Relaxed crystal structures

CsTcO4 (Pnma), relaxed in r2SCAN+rVV10:
{"group": "Pnma", "cell": {"a": 5.434, "b": 6.029, "c": 13.976}, "sites": [["Cs", "4c", 0.9623, 0.25, 0.1261], ["Tc", "4c", 0.0643, 0.25, 0.6202], ["O", "4c", 0.3731, 0.25, 0.5931], ["O", "4c", 0.8987, 0.25, 0.5159], ["O", "8d", 0.9969, 0.0172, 0.6854]]}

MgTcO4F (C2/c), relaxed in r2SCAN+rVV10:
{"group": "C2/c", "cell": {"a": 7.987, "b": 7.596, "c": 7.468, "beta": 119.04}, "sites": [["Mg", "4b", 0, 0.5, 0], ["Tc", "4e", 0, 0.0988, 0.25], ["F", "4e", 0, 0.5475, 0.25], ["O", "8f", 0.2004, -0.0291, 0.3374], ["O", "8f", -0.0213, 0.2298, 0.0534]]}

Na2TcO4F (I41/amd), relaxed in r2SCAN:
{"group": "I4_1/amd", "origin": 2, "cell": {"a": 6.207, "c": 13.386}, "sites": [["Na", "8c", 0, 0, 0], ["F", "4a", 0, 0.75, 0.125], ["Tc", "4b", 0, 0.25, 0.375], ["O", "16h", 0, 0.4763, 0.302]]}

Li3Tc2O8F (Pnma), relaxed in r2SCAN+rVV10:
{"group": "Pnma", "cell": {"a": 7.461, "b": 6.951, "c": 14.055}, "sites": [["Li", "4a", 0, 0, 0], ["Li", "4c", 0.1679, 0.75, 0.1345], ["Li", "4c", 0.2156, 0.25, 0.434], ["Tc", "4c", 0.241, 0.25, 0.1708], ["Tc", "4c", 0.144, 0.75, 0.3927], ["F", "4c", 0.0734, 0.75, 0.0129], ["O", "8d", 0.1221, 0.0483, 0.1394], ["O", "4c", 0.4422, 0.25, 0.1117], ["O", "4c", 0.2801, 0.25, 0.2903], ["O", "8d", 0.2367, 0.9519, 0.4424], ["O", "4c", 0.1919, 0.75, 0.2743], ["O", "4c", 0.4166, 0.75, 0.0908]]}

Li2TcO3F3 (P31m), relaxed in r2SCAN:
{"group": "P31m", "cell": {"a": 4.933, "c": 4.481}, "sites": [["Tc", "1a", 0, 0, 0], ["Li", "2b", "1/3", "2/3", 0.4984], ["O", "3c", 0.3091, 0, 0.1652], ["F", "3c", 0.695, 0, 0.6798]]}

K2TcO3F3 (P3m1), relaxed in r2SCAN+rVV10:
{"group": "P3m1", "cell": {"a": 5.672, "c": 4.597}, "sites": [["Tc", "1a", 0, 0, 0], ["K", "1b", "1/3", "2/3", 0.6544], ["K", "1c", "2/3", "1/3", 0.2666], ["O", "3d", 0.1572, 0.8428, 0.1577], ["F", "3d", 0.8479, 0.1521, 0.7012]]}

CsTcO2F4 (Cm), relaxed in r2SCAN+rVV10:
{"group": "Cm", "cell": {"a": 7.358, "b": 7.848, "c": 4.901, "beta": 102.02}, "sites": [["Cs", "2a", 0.5, 0, 0.5], ["Tc", "2a", -0.003, 0, -0.0034], ["O", "4b", 0.0763, 0.1666, 0.2013], ["F", "4b", 0.8853, 0.1573, 0.6986], ["F", "2a", 0.2001, 0, 0.8189], ["F", "2a", 0.7583, 0, 0.0785]]}

Cs2TcO3F3 (P3m1), relaxed in r2SCAN+rVV10:
{"group": "P3m1", "cell": {"a": 6.162, "c": 4.869}, "sites": [["Tc", "1a", 0, 0, 0], ["Cs", "1b", "1/3", "2/3", 0.654], ["Cs", "1c", "2/3", "1/3", 0.2622], ["O", "3d", 0.1449, 0.8551, 0.1496], ["F", "3d", 0.8601, 0.1399, 0.7173]]}

Cs2TcO3F3 (R3m), relaxed in r2SCAN:
{"group": "R3m", "cell": {"a": 6.356, "c": 16.101}, "sites": [["Tc", "3a", 0, 0, 0], ["Cs", "3a", 0, 0, 0.2373], ["Cs", "3a", 0, 0, 0.745], ["O", "9b", 0.1399, 0.8601, 0.0465], ["F", "9b", 0.8664, 0.1336, 0.9138]]}

Cs2TcO3F3 (P63mc), relaxed in r2SCAN:
{"group": "P6_3mc", "cell": {"a": 6.19, "c": 10.725}, "sites": [["Tc", "2b", "1/3", "2/3", 0.219], ["Cs", "2b", "1/3", "2/3", 0.8622], ["Cs", "2a", 0, 0, 0.0605], ["F", "6c", 0.1943, 0.8057, 0.3471], ["O", "6c", 0.4764, 0.5236, 0.1482]]}

Cs2TcO3F3 (P63mc), relaxed in r2SCAN+rVV10:
{"group": "P6_3mc", "cell": {"a": 6.111, "c": 10.526}, "sites": [["Tc", "2b", "1/3", "2/3", 0.219], ["Cs", "2b", "1/3", "2/3", 0.8645], ["Cs", "2a", 0, 0, 0.0647], ["F", "6c", 0.1926, 0.8074, 0.3492], ["O", "6c", 0.4782, 0.5218, 0.1467]]}

Cs2TcO3F3 (P63mc), relaxed in r2SCAN+rVV10:
{"group": "P6_3mc", "cell": {"a": 6.326, "c": 9.619}, "sites": [["Tc", "2b", "1/3", "2/3", 0.281], ["Cs", "2b", "1/3", "2/3", 0.862], ["Cs", "2a", 0, 0, 0.1024], ["O", "6c", 0.1918, 0.8082, 0.3558], ["F", "6c", 0.4675, 0.5325, 0.1356]]}

Cs2TcO3F3 (Cmc21), relaxed in r2SCAN+rVV10:
{"group": "Cmc2_1", "cell": {"a": 6.107, "b": 14.399, "c": 7.379}, "sites": [["Tc", "4a", 0, 0.1272, 0.285], ["Cs", "4a", 0, 0.4595, 0.2625], ["Cs", "4a", 0, 0.7817, 0.2784], ["O", "4a", 0, 0.2433, 0.2314], ["O", "8b", 0.2183, 0.1193, 0.4296], ["F", "4a", 0, 0.9923, 0.2433], ["F", "8b", 0.2192, 0.1136, 0.076]]}
